Relaxed crystal structures

CaAlTaO5 (C2/c), relaxed in r2SCAN+rVV10:
{"group": "C2/c", "cell": {"a": 6.669, "b": 8.927, "c": 7.331, "beta": 114.1}, "sites": [["Ca", "4e", 0, 0.3336, 0.25], ["Al", "4e", 0, 0.6838, 0.25], ["Ta", "4a", 0, 0, 0], ["O", "4e", 0, 0.0757, 0.25], ["O", "8f", 0.1062, 0.2032, 0.6138], ["O", "8f", 0.1902, 0.4411, 0.9156]]}

Sr6Y2Al4O15 (C2), relaxed in r2SCAN+rVV10:
{"group": "C2", "cell": {"a": 17.501, "b": 5.705, "c": 7.683, "beta": 90.76}, "sites": [["Sr", "2a", 0, 0, 0], ["Sr", "2b", 0, 0.9391, 0.5], ["Sr", "4c", 0.1599, 0.5678, 0.9684], ["Sr", "4c", 0.1742, 0.551, 0.5049], ["Y", "4c", 0.1564, 0.0457, 0.2465], ["Al", "4c", 0.0125, 0.5044, 0.2269], ["Al", "4c", 0.1898, 0.0568, 0.7559], ["O", "2a", 0, 0.5101, 0], ["O", "4c", 0.0419, 0.2182, 0.2719], ["O", "4c", 0.0715, 0.6209, 0.6931], ["O", "4c", 0.0885, 0.7068, 0.2598], ["O", "4c", 0.137, 0.0406, 0.9493], ["O", "4c", 0.1583, 0.0474, 0.5369], ["O", "4c", 0.2407, 0.3229, 0.7669], ["O", "4c", 0.2406, 0.3312, 0.2279]]}
